Relaxed structures: Zn0.0625Cd0.9375Se/Zn0.5Mg0.5Se0.375Te0.625 on MgSe0.6875Te0.3125(001)

Each layer is strained to the substrate's lattice, and an alloy is one quasirandom cell.

Bulk Zn0.5Mg0.5Se0.375Te0.625, strained in its (001) plane (8 Mg, 6 Se, 10 Te and 8 Zn atoms), relaxed in r2SCAN+rVV10:
32
Lattice="8.6211 0 0 0 8.6211 0 0 0 12.1382" pbc="T T T"
Zn 8.583 0.032 0.612
Zn 4.344 0.102 0.661
Mg 4.48 4.142 0.747
Zn 8.482 4.275 0.712
Te 2.138 0.085 2.077
Te 2.071 4.215 2.149
Te 6.478 0.021 2.198
Se 6.553 4.309 2.265
Zn 2.099 2.11 3.72
Zn 6.485 2.251 3.662
Zn 6.489 6.393 3.658
Mg 2.125 6.494 3.705
Te 8.587 2.103 5.24
Te 4.307 2.187 5.161
Te 4.395 6.477 5.252
Te 8.526 6.509 5.336
Zn 8.5 0.039 6.864
Mg 4.478 0.057 6.93
Mg 0.107 4.258 6.939
Mg 4.202 4.308 6.938
Te 2.065 0.028 8.353
Se 6.574 0.092 8.437
Te 6.474 4.229 8.504
Se 2.144 4.278 8.48
Mg 2.008 6.382 9.946
Mg 6.61 6.605 9.931
Zn 6.517 2.051 9.972
Mg 2.126 2.232 10.054
Se 4.418 2.079 11.329
Se 8.515 2.171 11.434
Te 4.323 6.498 11.424
Se 8.596 6.443 11.526

A superlattice of the two layers (22 Cd, 10 Mg, 31 Se, 17 Te and 16 Zn atoms), relaxed in r2SCAN:
96
Lattice="8.6211 0 0 0 8.6211 0 0 0 36.4123" pbc="T T T"
Cd 4.341 0.014 0.69
Zn 8.587 0.023 0.731
Cd 4.328 4.288 0.742
Cd 8.616 4.318 0.758
Se 2.052 0.002 2.1
Se 6.569 0.018 2.165
Se 2.17 4.313 2.262
Se 6.463 4.304 2.29
Cd 2.142 2.11 3.73
Cd 2.146 6.516 3.732
Cd 6.481 2.127 3.781
Cd 6.479 6.505 3.752
Se 4.299 2.144 5.279
Se 0.015 2.151 5.303
Se 0.008 6.472 5.291
Se 4.307 6.48 5.273
Cd 4.313 -0.001 6.83
Cd 0.002 4.315 6.828
Cd 4.311 4.313 6.825
Cd 0.002 8.618 6.832
Se 2.156 0 8.354
Se 6.469 0.001 8.358
Se 2.149 4.309 8.375
Se 6.475 4.309 8.379
Cd 2.128 2.141 9.904
Cd 6.496 2.14 9.916
Cd 2.13 6.479 9.9
Cd 6.494 6.48 9.912
Se 4.306 2.154 11.402
Se 4.305 6.466 11.396
Se 0.008 2.043 11.498
Se 0.009 6.574 11.488
Cd 0.009 4.312 12.903
Cd 4.295 4.312 12.923
Zn 0.024 8.614 12.899
Cd 4.284 8.619 12.934
Se 6.592 8.609 14.277
Se 6.468 4.322 14.417
Se 2.023 8.617 14.356
Se 2.146 4.314 14.459
Cd 6.5 2.106 15.853
Cd 6.5 6.516 15.896
Cd 2.095 2.128 15.953
Cd 2.099 6.493 15.965
Se 4.339 2.089 17.389
Se 4.328 6.535 17.418
Se 8.562 2.177 17.509
Se 8.579 6.449 17.535
Zn 4.346 0.013 18.728
Mg 4.436 4.309 18.749
Zn 8.578 0.014 18.765
Zn 8.529 4.3 18.858
Te 2.159 0.038 20.181
Te 2.111 4.255 20.271
Se 6.513 4.325 20.31
Te 6.451 8.616 20.3
Zn 6.464 2.265 21.709
Zn 2.131 2.104 21.771
Zn 6.473 6.369 21.755
Mg 2.122 6.497 21.859
Te 4.313 2.174 23.249
Te 8.59 2.119 23.278
Te 4.397 6.45 23.377
Te 8.504 6.515 23.442
Zn 8.486 0.076 24.933
Mg 4.459 0.047 25.007
Mg 0.096 4.252 25.012
Mg 4.197 4.271 25.037
Te 2.054 0.022 26.428
Se 6.559 0.103 26.507
Te 6.474 4.218 26.583
Se 2.131 4.263 26.56
Mg 1.999 6.373 28.013
Mg 6.611 6.607 27.969
Zn 6.515 2.049 28.057
Mg 2.127 2.213 28.123
Se 4.413 2.085 29.408
Se 8.523 2.163 29.498
Te 4.326 6.499 29.483
Se 8.588 6.447 29.58
Zn 8.595 0.03 30.824
Zn 4.336 0.101 30.868
Zn 8.481 4.275 30.892
Mg 4.504 4.151 30.952
Te 2.139 0.093 32.306
Te 2.076 4.211 32.322
Te 6.486 0.02 32.388
Se 6.577 4.293 32.482
Zn 6.521 6.406 33.844
Zn 2.092 2.15 33.934
Zn 6.529 2.218 33.882
Mg 2.119 6.464 33.881
Te 4.322 2.176 35.33
Te 4.398 6.436 35.383
Te 8.607 2.085 35.499
Te 8.551 6.564 35.524
